Relaxed structures from a DFT study of gaseous ZnBr; name: zinc monobromide

They can include metastable forms and fragments. An ion may have rearranged or come apart. Learned potentials proposed many of the starting structures.

The neutral form of ZnBr (1 Br and 1 Zn atoms, doublet), relaxed in ωB97X-D3(BJ):
2
pbc="F F F"
Zn -0.016 -0.4 -1.076
Br 0.016 0.4 1.076

The cation of ZnBr (1 Br and 1 Zn atoms, charge +1, singlet), relaxed in ωB97X-D3(BJ):
2
pbc="F F F"
Zn -0.002 -0.397 -1.017
Br 0.002 0.397 1.017

The anion of ZnBr (1 Br and 1 Zn atoms, charge -1, singlet), relaxed in ωB97X-D3(BJ):
2
pbc="F F F"
Zn -0.026 -0.44 -1.261
Br 0.026 0.44 1.261
